Relaxed structures from a DFT study of the fcc Cu(001) / 4 atomic planes of rock-salt TiN(001) / fcc Cu(001) junction

They can include metastable forms and reference structures, such as a clean host or a free molecule. Learned potentials proposed many of the starting structures, and made any amorphous part.

The stack (Cu182N40Ti40), relaxed in r2SCAN under constraints:
262
Lattice="9.2319 0 0 0 9.2319 0 0 0 46" pbc="T T F"
Cu 7.457 0.355 6.5
Cu 3.906 1.065 6.5
Cu 0.355 1.775 6.5
Cu 6.036 2.486 6.5
Cu 2.486 3.196 6.5
Cu 8.167 3.906 6.5
Cu 4.616 4.616 6.5
Cu 1.065 5.326 6.5
Cu 6.746 6.036 6.5
Cu 3.196 6.746 6.5
Cu 8.877 7.457 6.5
Cu 5.326 8.167 6.5
Cu 1.775 8.877 6.5
Cu 0 0 8.255
Cu 5.681 0.71 8.255
Cu 2.13 1.42 8.255
Cu 7.812 2.13 8.255
Cu 4.261 2.841 8.255
Cu 0.71 3.551 8.255
Cu 6.391 4.261 8.255
Cu 2.841 4.971 8.255
Cu 8.522 5.681 8.255
Cu 4.971 6.391 8.255
Cu 1.42 7.101 8.255
Cu 7.101 7.812 8.255
Cu 3.551 8.522 8.255
Cu 7.457 0.355 10.009
Cu 3.906 1.065 10.009
Cu 0.355 1.775 10.009
Cu 6.036 2.486 10.009
Cu 2.486 3.196 10.009
Cu 8.167 3.906 10.009
Cu 4.616 4.616 10.009
Cu 1.065 5.326 10.009
Cu 6.746 6.036 10.009
Cu 3.196 6.746 10.009
Cu 8.877 7.457 10.009
Cu 5.326 8.167 10.009
Cu 1.775 8.877 10.009
Cu 4.281 2.821 11.744
Cu 6.375 4.281 11.744
Cu 1.442 7.119 11.743
Cu 9.213 9.213 11.743
Cu 5.685 0.679 11.779
Cu 2.149 1.394 11.77
Cu 7.787 2.113 11.77
Cu 0.712 3.552 11.783
Cu 2.868 4.989 11.77
Cu 8.506 5.708 11.771
Cu 4.971 6.422 11.78
Cu 7.073 7.809 11.78
Cu 3.583 8.523 11.78
Cu 0.318 1.697 13.452
Cu 5.995 2.469 13.503
Cu 2.566 3.156 13.452
Cu 8.091 3.947 13.454
Cu 4.664 4.632 13.504
Cu 1.109 5.406 13.455
Cu 8.865 7.499 13.504
Cu 1.793 8.832 13.503
Cu 7.414 0.286 13.576
Cu 3.977 1.018 13.575
Cu 6.681 6.082 13.578
Cu 3.246 6.816 13.578
Cu 5.33 8.167 13.689
Cu 0.716 3.551 14.985
Cu 2.096 1.359 15.105
Cu 7.757 2.168 15.103
Cu 2.907 4.934 15.107
Cu 8.563 5.743 15.108
Cu 4.344 2.822 15.332
Cu 6.312 4.274 15.34
Cu 1.443 7.183 15.338
Cu 9.222 9.149 15.334
Cu 5.824 0.686 15.542
Cu 4.841 6.419 15.546
Cu 7.082 7.678 15.544
Cu 3.585 8.66 15.546
Cu 0.155 1.911 16.741
Cu 2.353 2.987 16.746
Cu 8.315 4.112 16.745
Cu 1.282 5.186 16.747
Cu 1.919 0.376 17.294
Cu 4.32 1.462 17.348
Cu 6.779 2.352 17.291
Cu 3.905 4.738 17.289
Cu 6.365 5.653 17.343
Cu 8.764 6.736 17.289
Cu 2.819 7.142 17.346
Cu 5.339 8.17 17.331
Cu 7.861 9.187 17.348
N 1.651 0.763 19.362
Ti 6.244 0.781 19.421
N 4.405 1.699 19.383
Ti 9.034 1.723 19.352
Ti 2.559 2.622 19.352
N 7.175 2.63 19.359
N 0.731 3.551 19.433
Ti 5.348 3.552 19.396
N 3.519 4.473 19.359
Ti 8.136 4.481 19.35
Ti 1.66 5.379 19.354
N 6.288 5.404 19.381
Ti 4.449 6.322 19.419
N 9.042 6.339 19.362
N 2.583 7.226 19.386
Ti 7.191 7.271 19.422
Ti 0.73 8.167 19.396
N 5.346 8.168 19.384
Ti 3.501 9.063 19.421
N 8.11 9.108 19.387
Ti 1.65 0.789 21.507
N 6.265 0.788 21.505
Ti 4.414 1.707 21.51
N 9.037 1.708 21.49
N 2.576 2.628 21.49
Ti 7.197 2.633 21.5
Ti 0.731 3.551 21.522
N 5.347 3.551 21.475
Ti 3.499 4.47 21.501
N 8.119 4.475 21.49
N 1.657 5.394 21.49
Ti 6.281 5.396 21.51
N 4.429 6.315 21.505
Ti 9.044 6.313 21.506
Ti 2.58 7.233 21.517
N 7.199 7.246 21.504
N 0.731 8.167 21.481
Ti 5.347 8.167 21.53
N 3.496 9.089 21.504
Ti 8.114 9.102 21.517
Ti 0.732 8.167 23.643
N 1.65 0.787 23.667
Ti 6.266 0.789 23.666
N 4.422 1.708 23.683
Ti 9.03 1.707 23.663
Ti 2.581 2.633 23.672
N 7.192 2.628 23.682
N 0.732 3.551 23.697
Ti 5.348 3.551 23.651
N 3.503 4.474 23.682
Ti 8.115 4.469 23.672
Ti 1.665 5.395 23.663
N 6.273 5.394 23.682
Ti 4.429 6.313 23.666
N 9.045 6.315 23.668
N 2.583 7.245 23.669
Ti 7.197 7.232 23.656
N 5.347 8.167 23.692
Ti 3.498 9.101 23.656
N 8.112 9.088 23.668
N 5.348 3.551 25.739
Ti 1.629 0.78 25.752
N 6.268 0.763 25.811
Ti 4.418 1.723 25.821
N 9.022 1.698 25.789
N 2.559 2.629 25.814
Ti 7.175 2.622 25.821
Ti 0.732 3.551 25.776
Ti 3.52 4.481 25.822
N 8.136 4.472 25.814
N 1.673 5.403 25.791
Ti 6.277 5.379 25.819
N 4.426 6.339 25.81
Ti 9.066 6.321 25.754
N 7.2 7.225 25.786
Ti 2.577 7.27 25.751
N 0.731 8.167 25.789
Ti 5.347 8.167 25.777
N 3.495 9.108 25.786
Ti 8.118 9.063 25.751
Cu 8.939 1.456 27.825
Cu 1.754 5.647 27.83
Cu 7.436 7.141 27.825
Cu 0.726 8.165 27.841
Cu 3.247 9.185 27.825
Cu 6.541 0.371 27.879
Cu 2.165 2.351 27.882
Cu 8.523 4.738 27.882
Cu 4.154 6.732 27.883
Cu 4.777 1.906 28.43
Cu 6.976 2.981 28.428
Cu 3.706 4.107 28.427
Cu 5.905 5.181 28.426
Cu 1.214 0.679 29.63
Cu 0.231 6.412 29.627
Cu 2.472 7.67 29.627
Cu 8.207 8.653 29.628
Cu 8.968 2.817 29.84
Cu 1.705 4.268 29.833
Cu 6.067 7.175 29.837
Cu 4.614 9.14 29.836
Cu 6.72 1.352 30.068
Cu 3.148 2.161 30.068
Cu 7.531 4.926 30.067
Cu 3.955 5.736 30.064
Cu 5.339 3.544 30.187
Cu 0.722 8.159 31.483
Cu 2.807 0.277 31.596
Cu 8.601 1.011 31.598
Cu 2.074 6.074 31.594
Cu 7.871 6.808 31.596
Cu 4.942 1.689 31.719
Cu 1.388 2.461 31.669
Cu 7.191 3.148 31.721
Cu 3.484 3.939 31.719
Cu 0.056 4.624 31.669
Cu 5.733 5.397 31.719
Cu 4.258 7.492 31.669
Cu 6.418 8.824 31.669
Cu 1.078 0.67 33.393
Cu 6.774 1.385 33.403
Cu 3.181 2.104 33.402
Cu 8.906 2.812 33.429
Cu 5.337 3.542 33.39
Cu 1.768 4.272 33.428
Cu 7.494 4.98 33.403
Cu 3.9 5.699 33.402
Cu 0.365 6.413 33.393
Cu 6.067 7.111 33.43
Cu 2.466 7.801 33.392
Cu 8.208 8.514 33.393
Cu 4.607 9.205 33.429
Cu 2.851 0.345 35.163
Cu 8.532 1.056 35.163
Cu 4.981 1.766 35.163
Cu 1.431 2.476 35.163
Cu 7.112 3.186 35.163
Cu 3.561 3.896 35.163
Cu 0.01 4.606 35.163
Cu 5.691 5.316 35.163
Cu 2.141 6.027 35.163
Cu 7.822 6.737 35.163
Cu 4.271 7.447 35.163
Cu 0.72 8.157 35.163
Cu 6.402 8.867 35.163
Cu 1.075 0.7 36.918
Cu 6.757 1.411 36.918
Cu 3.206 2.121 36.918
Cu 8.887 2.831 36.918
Cu 5.336 3.541 36.918
Cu 1.786 4.251 36.918
Cu 7.467 4.961 36.918
Cu 3.916 5.671 36.918
Cu 0.365 6.382 36.918
Cu 6.046 7.092 36.918
Cu 2.496 7.802 36.918
Cu 8.177 8.512 36.918
Cu 4.626 9.222 36.918
Cu 2.851 0.345 38.673
Cu 8.532 1.056 38.673
Cu 4.981 1.766 38.673
Cu 1.431 2.476 38.673
Cu 7.112 3.186 38.673
Cu 3.561 3.896 38.673
Cu 0.01 4.606 38.673
Cu 5.691 5.316 38.673
Cu 2.141 6.027 38.673
Cu 7.822 6.737 38.673
Cu 4.271 7.447 38.673
Cu 0.72 8.157 38.673
Cu 6.402 8.867 38.673

The stack (Cu181N40Ti40), relaxed in r2SCAN under constraints:
261
Lattice="9.2319 0 0 0 9.2319 0 0 0 46" pbc="T T F"
Cu 7.457 0.355 6.5
Cu 3.906 1.065 6.5
Cu 0.355 1.775 6.5
Cu 6.036 2.486 6.5
Cu 2.486 3.196 6.5
Cu 8.167 3.906 6.5
Cu 4.616 4.616 6.5
Cu 1.065 5.326 6.5
Cu 6.746 6.036 6.5
Cu 3.196 6.746 6.5
Cu 8.877 7.457 6.5
Cu 5.326 8.167 6.5
Cu 1.775 8.877 6.5
Cu 0 0 8.255
Cu 5.681 0.71 8.255
Cu 2.13 1.42 8.255
Cu 7.812 2.13 8.255
Cu 4.261 2.841 8.255
Cu 0.71 3.551 8.255
Cu 6.391 4.261 8.255
Cu 2.841 4.971 8.255
Cu 8.522 5.681 8.255
Cu 4.971 6.391 8.255
Cu 1.42 7.101 8.255
Cu 7.101 7.812 8.255
Cu 3.551 8.522 8.255
Cu 7.457 0.355 10.009
Cu 3.906 1.065 10.009
Cu 0.355 1.775 10.009
Cu 6.036 2.486 10.009
Cu 2.486 3.196 10.009
Cu 8.167 3.906 10.009
Cu 4.616 4.616 10.009
Cu 1.065 5.326 10.009
Cu 6.746 6.036 10.009
Cu 3.196 6.746 10.009
Cu 8.877 7.457 10.009
Cu 5.326 8.167 10.009
Cu 1.775 8.877 10.009
Cu 6.418 4.275 11.746
Cu 4.966 6.372 11.745
Cu 5.698 0.721 11.774
Cu 2.088 1.44 11.764
Cu 7.839 2.154 11.769
Cu 4.245 2.857 11.761
Cu 0.694 3.565 11.795
Cu 2.806 4.949 11.772
Cu 8.553 5.666 11.783
Cu 1.419 7.07 11.769
Cu 7.139 7.792 11.772
Cu 3.53 8.508 11.768
Cu 0.008 9.228 11.758
Cu 3.849 1.102 13.436
Cu 5.337 8.113 13.428
Cu 7.535 0.368 13.487
Cu 6.089 2.57 13.469
Cu 4.606 4.628 13.482
Cu 6.785 5.985 13.51
Cu 3.159 6.668 13.521
Cu 1.722 8.863 13.495
Cu 0.324 1.812 13.595
Cu 2.405 3.197 13.575
Cu 8.196 3.954 13.628
Cu 8.952 7.396 13.56
Cu 1.072 5.296 13.671
Cu 5.711 0.733 15.003
Cu 3.537 8.537 15.035
Cu 4.286 2.869 15.103
Cu 7.114 7.761 15.119
Cu 4.973 6.328 15.215
Cu 2.055 1.339 15.348
Cu 0.028 9.191 15.301
Cu 7.681 2.222 15.377
Cu 6.36 4.344 15.402
Cu 0.618 3.522 15.54
Cu 2.881 4.83 15.475
Cu 8.597 5.78 15.537
Cu 1.598 7.054 15.477
Cu 4.127 1.182 16.696
Cu 5.181 8.221 16.673
Cu 7.302 0.194 16.772
Cu 9.215 1.652 17.166
Cu 2.331 2.834 17.22
Cu 6.916 6.631 17.239
Cu 4.85 3.587 17.284
Cu 7.912 4.11 17.252
Cu 1.21 5.274 17.269
Cu 3.846 6.133 17.325
Cu 0.133 7.803 17.291
Cu 2.673 8.561 17.257
Ti 1.257 0.546 19.333
N 5.873 0.546 19.315
Ti 4.029 1.466 19.289
N 8.664 1.464 19.27
N 2.197 2.398 19.31
Ti 6.81 2.352 19.294
Ti 0.36 3.311 19.315
N 4.962 3.317 19.276
N 7.727 4.212 19.289
Ti 5.879 5.148 19.32
N 1.251 5.163 19.319
N 4.019 6.089 19.326
Ti 8.635 6.059 19.331
N 6.789 6.984 19.291
N 0.309 7.923 19.325
Ti 4.946 7.942 19.276
N 3.077 8.848 19.288
Ti 7.703 8.843 19.307
Ti 3.099 4.26 19.351
Ti 2.146 7.001 19.355
N 1.255 0.539 21.413
Ti 5.869 0.536 21.434
N 4.027 1.465 21.406
Ti 8.642 1.461 21.422
Ti 2.186 2.389 21.447
N 6.799 2.383 21.386
N 0.336 3.304 21.427
Ti 4.955 3.303 21.423
N 3.107 4.236 21.438
Ti 7.724 4.223 21.436
N 5.873 5.151 21.405
Ti 4.026 6.088 21.449
N 8.635 6.074 21.432
N 2.174 7.005 21.441
Ti 6.787 7.003 21.435
N 4.946 7.926 21.404
N 7.715 8.848 21.409
Ti 3.105 8.853 21.436
Ti 1.252 5.153 21.463
Ti 0.32 7.922 21.453
Ti 1.255 0.537 23.59
N 5.872 0.539 23.6
Ti 4.033 1.469 23.584
N 8.645 1.458 23.598
N 2.184 2.386 23.609
Ti 6.802 2.379 23.575
Ti 0.341 3.301 23.61
N 4.953 3.311 23.595
Ti 3.107 4.237 23.606
N 7.721 4.225 23.601
N 1.256 5.152 23.628
Ti 5.872 5.155 23.591
N 4.023 6.083 23.61
Ti 8.637 6.067 23.608
Ti 2.17 7.002 23.607
N 6.791 6.998 23.598
N 0.327 7.92 23.61
Ti 4.942 7.932 23.588
Ti 7.712 8.842 23.583
N 3.099 8.85 23.601
N 1.255 0.535 25.699
Ti 5.872 0.544 25.724
Ti 8.656 1.43 25.723
N 4.043 1.473 25.684
Ti 2.22 2.38 25.714
N 6.807 2.373 25.666
Ti 4.978 3.328 25.717
Ti 7.72 4.193 25.71
Ti 1.256 5.145 25.731
N 5.872 5.158 25.702
Ti 4.023 6.117 25.718
Ti 6.769 6.991 25.714
Ti 0.294 7.915 25.717
N 4.937 7.941 25.689
N 7.704 8.836 25.678
Ti 3.087 8.871 25.714
N 0.353 3.287 25.771
N 3.119 4.248 25.77
N 8.627 6.053 25.771
N 2.158 7.011 25.772
Cu 0.712 3.272 27.877
Cu 3.119 4.525 27.862
Cu 8.688 5.65 27.889
Cu 1.844 6.936 27.872
Cu 2.365 1.119 28.179
Cu 4.531 2.459 28.219
Cu 6.611 3.965 28.209
Cu 5.274 6.115 28.167
Cu 3.936 8.292 28.202
Cu 0.215 9.014 28.21
Cu 7.946 1.827 28.275
Cu 7.297 7.678 28.259
Cu 5.932 0.46 28.399
Cu 1.302 5.082 29.614
Cu 2.647 2.968 29.781
Cu 8.435 3.719 29.821
Cu 4.801 4.334 29.843
Cu 3.418 6.415 29.772
Cu 9.185 7.179 29.813
Cu 2.041 8.567 29.848
Cu 0.588 1.567 29.867
Cu 7.031 5.786 29.865
Cu 7.73 0.1 30.021
Cu 4.101 0.795 29.98
Cu 6.259 2.26 30.008
Cu 5.565 7.861 29.991
Cu 2.336 1.175 31.631
Cu 4.447 2.607 31.646
Cu 0.954 3.334 31.603
Cu 6.641 4.039 31.636
Cu 3.039 4.71 31.59
Cu 8.805 5.427 31.606
Cu 5.188 6.086 31.629
Cu 1.67 6.8 31.596
Cu 3.761 8.215 31.647
Cu 0.286 8.956 31.636
Cu 5.909 0.444 31.68
Cu 8.08 1.917 31.655
Cu 7.379 7.518 31.656
Cu 7.709 0.095 33.38
Cu 4.13 0.802 33.384
Cu 0.597 1.522 33.391
Cu 6.272 2.236 33.381
Cu 2.71 2.943 33.391
Cu 8.416 3.661 33.391
Cu 4.845 4.353 33.39
Cu 1.308 5.065 33.393
Cu 6.991 5.772 33.392
Cu 3.426 6.467 33.39
Cu 9.133 7.187 33.391
Cu 5.564 7.888 33.383
Cu 2.017 8.605 33.391
Cu 5.921 0.447 35.147
Cu 2.37 1.157 35.147
Cu 8.051 1.867 35.147
Cu 4.5 2.577 35.147
Cu 0.95 3.287 35.147
Cu 6.631 3.997 35.147
Cu 3.08 4.707 35.147
Cu 8.761 5.418 35.147
Cu 5.211 6.128 35.147
Cu 1.66 6.838 35.147
Cu 7.341 7.548 35.147
Cu 3.79 8.258 35.147
Cu 0.24 8.968 35.147
Cu 7.696 0.092 36.901
Cu 4.145 0.802 36.901
Cu 0.595 1.512 36.901
Cu 6.276 2.222 36.901
Cu 2.725 2.932 36.901
Cu 8.406 3.642 36.901
Cu 4.855 4.352 36.901
Cu 1.305 5.063 36.901
Cu 6.986 5.773 36.901
Cu 3.435 6.483 36.901
Cu 9.116 7.193 36.901
Cu 5.566 7.903 36.901
Cu 2.015 8.613 36.901
Cu 5.921 0.447 38.656
Cu 2.37 1.157 38.656
Cu 8.051 1.867 38.656
Cu 4.5 2.577 38.656
Cu 0.95 3.287 38.656
Cu 6.631 3.997 38.656
Cu 3.08 4.707 38.656
Cu 8.761 5.418 38.656
Cu 5.211 6.128 38.656
Cu 1.66 6.838 38.656
Cu 7.341 7.548 38.656
Cu 3.79 8.258 38.656
Cu 0.24 8.968 38.656

The stack (Cu181N40Ti40), relaxed in r2SCAN under constraints:
261
Lattice="9.2319 0 0 0 9.2319 0 0 0 46" pbc="T T F"
Cu 7.457 0.355 6.5
Cu 3.906 1.065 6.5
Cu 0.355 1.775 6.5
Cu 6.036 2.486 6.5
Cu 2.486 3.196 6.5
Cu 8.167 3.906 6.5
Cu 4.616 4.616 6.5
Cu 1.065 5.326 6.5
Cu 6.746 6.036 6.5
Cu 3.196 6.746 6.5
Cu 8.877 7.457 6.5
Cu 5.326 8.167 6.5
Cu 1.775 8.877 6.5
Cu 0 0 8.255
Cu 5.681 0.71 8.255
Cu 2.13 1.42 8.255
Cu 7.812 2.13 8.255
Cu 4.261 2.841 8.255
Cu 0.71 3.551 8.255
Cu 6.391 4.261 8.255
Cu 2.841 4.971 8.255
Cu 8.522 5.681 8.255
Cu 4.971 6.391 8.255
Cu 1.42 7.101 8.255
Cu 7.101 7.812 8.255
Cu 3.551 8.522 8.255
Cu 7.457 0.355 10.009
Cu 3.906 1.065 10.009
Cu 0.355 1.775 10.009
Cu 6.036 2.486 10.009
Cu 2.486 3.196 10.009
Cu 8.167 3.906 10.009
Cu 4.616 4.616 10.009
Cu 1.065 5.326 10.009
Cu 6.746 6.036 10.009
Cu 3.196 6.746 10.009
Cu 8.877 7.457 10.009
Cu 5.326 8.167 10.009
Cu 1.775 8.877 10.009
Cu 0.019 0.019 11.744
Cu 7.791 2.113 11.744
Cu 2.857 4.951 11.745
Cu 4.952 6.411 11.745
Cu 5.65 0.71 11.781
Cu 2.16 1.423 11.781
Cu 4.261 2.81 11.782
Cu 0.726 3.524 11.772
Cu 6.364 4.243 11.771
Cu 8.521 5.68 11.784
Cu 1.446 7.119 11.771
Cu 7.084 7.839 11.771
Cu 3.548 8.553 11.781
Cu 7.44 0.4 13.505
Cu 0.368 1.733 13.506
Cu 8.123 3.827 13.458
Cu 4.569 4.601 13.506
Cu 1.142 5.285 13.456
Cu 6.666 6.077 13.454
Cu 3.238 6.763 13.505
Cu 8.915 7.535 13.454
Cu 5.987 2.417 13.581
Cu 2.552 3.15 13.58
Cu 5.257 8.215 13.577
Cu 1.82 8.946 13.578
Cu 3.903 1.066 13.693
Cu 8.518 5.682 14.989
Cu 0.67 3.491 15.11
Cu 6.325 4.299 15.111
Cu 1.478 7.064 15.107
Cu 7.138 7.875 15.108
Cu 0.014 0.082 15.335
Cu 7.791 2.047 15.343
Cu 2.922 4.958 15.344
Cu 4.89 6.412 15.338
Cu 2.151 1.556 15.549
Cu 3.409 8.548 15.548
Cu 5.648 0.573 15.551
Cu 4.392 2.814 15.551
Cu 7.951 4.046 16.749
Cu 0.919 5.121 16.748
Cu 9.081 7.323 16.746
Cu 6.883 6.248 16.751
Cu 3.895 1.064 17.337
Cu 0.474 2.503 17.295
Cu 5.329 4.5 17.295
Cu 2.453 6.883 17.299
Cu 7.315 8.857 17.299
Cu 1.371 0.049 17.355
Cu 6.413 2.094 17.35
Cu 2.872 3.585 17.351
Cu 4.912 7.768 17.357
N 1.126 0.129 19.393
Ti 5.735 0.174 19.422
N 3.889 1.07 19.388
Ti 8.504 1.072 19.403
Ti 2.044 1.967 19.426
N 6.653 2.012 19.392
N 0.194 2.898 19.366
Ti 4.787 2.916 19.425
N 2.948 3.835 19.392
Ti 7.576 3.859 19.353
Ti 1.101 4.757 19.358
N 5.716 4.766 19.366
Ti 3.887 5.685 19.401
N 8.505 5.686 19.433
N 2.061 6.607 19.371
Ti 6.675 6.615 19.361
Ti 0.202 7.515 19.355
N 4.829 7.539 19.399
Ti 2.993 8.455 19.429
N 7.584 8.475 19.365
Ti 1.121 0.135 21.521
N 5.742 0.151 21.511
Ti 3.89 1.069 21.531
N 8.504 1.069 21.49
N 2.037 1.99 21.508
Ti 6.656 2.004 21.525
Ti 0.19 2.922 21.513
N 4.809 2.923 21.51
Ti 2.959 3.84 21.524
N 7.579 3.842 21.495
N 1.117 4.762 21.495
Ti 5.74 4.77 21.509
N 3.89 5.688 21.496
Ti 8.502 5.686 21.523
Ti 2.038 6.606 21.514
N 6.66 6.611 21.488
N 0.198 7.53 21.496
Ti 4.824 7.535 21.529
N 2.971 8.45 21.516
Ti 7.587 8.449 21.51
N 1.121 0.14 23.681
Ti 5.738 0.147 23.679
N 3.893 1.074 23.689
Ti 8.507 1.058 23.656
Ti 2.043 1.991 23.655
N 6.66 1.994 23.685
N 0.19 2.913 23.672
Ti 4.809 2.926 23.663
N 2.961 3.846 23.675
Ti 7.576 3.846 23.676
Ti 1.108 4.764 23.666
N 5.733 4.766 23.686
Ti 3.896 5.692 23.676
N 8.504 5.684 23.698
N 2.046 6.61 23.689
Ti 6.664 6.608 23.666
Ti 0.194 7.524 23.675
N 4.815 7.536 23.702
Ti 2.972 8.461 23.674
N 7.583 8.453 23.68
Ti 0.197 2.884 25.75
Ti 1.137 0.139 25.774
N 5.736 0.17 25.834
N 8.506 1.046 25.787
Ti 3.887 1.099 25.789
N 2.034 1.99 25.8
Ti 6.652 1.993 25.764
N 4.801 2.937 25.804
Ti 2.94 3.84 25.751
N 7.581 3.816 25.824
N 1.11 4.758 25.786
Ti 5.733 4.768 25.813
N 3.883 5.702 25.822
Ti 8.487 5.685 25.815
Ti 2.051 6.619 25.775
N 6.653 6.611 25.785
N 0.213 7.527 25.819
Ti 4.848 7.549 25.797
Ti 7.587 8.439 25.792
N 2.988 8.465 25.821
Cu 8.631 0.857 27.824
Cu 1.916 1.952 27.844
Cu 7.87 3.413 27.85
Cu 1.066 4.603 27.782
Cu 3.618 5.615 27.814
Cu 5.532 0.74 27.947
Cu 4.342 3.087 27.899
Cu 0.595 7.632 27.877
Cu 3.094 8.652 27.856
Cu 6.983 8.049 28.328
Cu 6.012 4.866 28.408
Cu 8.195 5.93 28.426
Cu 1.414 0.107 29.57
Cu 3.667 1.366 29.573
Cu 0.132 2.336 29.633
Cu 2.347 3.624 29.639
Cu 2.845 7.101 29.7
Cu 4.966 8.43 29.732
Cu 7.227 0.774 29.805
Cu 5.852 2.8 29.761
Cu 0.854 5.721 29.891
Cu 4.316 5.023 29.995
Cu 8.656 7.867 29.974
Cu 7.885 4.284 30.068
Cu 6.45 6.458 30.096
Cu 1.891 1.815 31.437
Cu 9.024 0.465 31.544
Cu 5.378 1.07 31.511
Cu 3.991 3.15 31.53
Cu 3.236 8.94 31.478
Cu 7.558 2.469 31.609
Cu 0.519 3.906 31.585
Cu 2.56 5.352 31.62
Cu 4.618 6.83 31.632
Cu 1.201 7.534 31.59
Cu 6.82 8.28 31.614
Cu 6.085 4.596 31.664
Cu 8.304 6.089 31.672
Cu 1.523 0.067 33.32
Cu 7.193 0.754 33.345
Cu 3.626 1.44 33.309
Cu 0.118 2.166 33.334
Cu 5.751 2.836 33.34
Cu 2.24 3.553 33.331
Cu 7.912 4.279 33.333
Cu 4.333 4.991 33.341
Cu 6.469 6.445 33.328
Cu 8.627 7.887 33.331
Cu 5.036 8.583 33.333
Cu 0.816 5.714 33.355
Cu 2.914 7.165 33.355
Cu 8.966 0.393 35.092
Cu 5.415 1.103 35.092
Cu 1.865 1.813 35.092
Cu 7.546 2.523 35.092
Cu 3.995 3.233 35.092
Cu 0.444 3.943 35.092
Cu 6.125 4.653 35.092
Cu 2.575 5.364 35.092
Cu 8.256 6.074 35.092
Cu 4.705 6.784 35.092
Cu 1.154 7.494 35.092
Cu 6.836 8.204 35.092
Cu 3.285 8.914 35.092
Cu 1.509 0.038 36.847
Cu 7.191 0.748 36.847
Cu 3.64 1.458 36.847
Cu 0.089 2.168 36.847
Cu 5.77 2.878 36.847
Cu 2.22 3.588 36.847
Cu 7.901 4.298 36.847
Cu 4.35 5.009 36.847
Cu 0.799 5.719 36.847
Cu 6.48 6.429 36.847
Cu 2.93 7.139 36.847
Cu 8.611 7.849 36.847
Cu 5.06 8.559 36.847
Cu 8.966 0.393 38.602
Cu 5.415 1.103 38.602
Cu 1.865 1.813 38.602
Cu 7.546 2.523 38.602
Cu 3.995 3.233 38.602
Cu 0.444 3.943 38.602
Cu 6.125 4.653 38.602
Cu 2.575 5.364 38.602
Cu 8.256 6.074 38.602
Cu 4.705 6.784 38.602
Cu 1.154 7.494 38.602
Cu 6.836 8.204 38.602
Cu 3.285 8.914 38.602
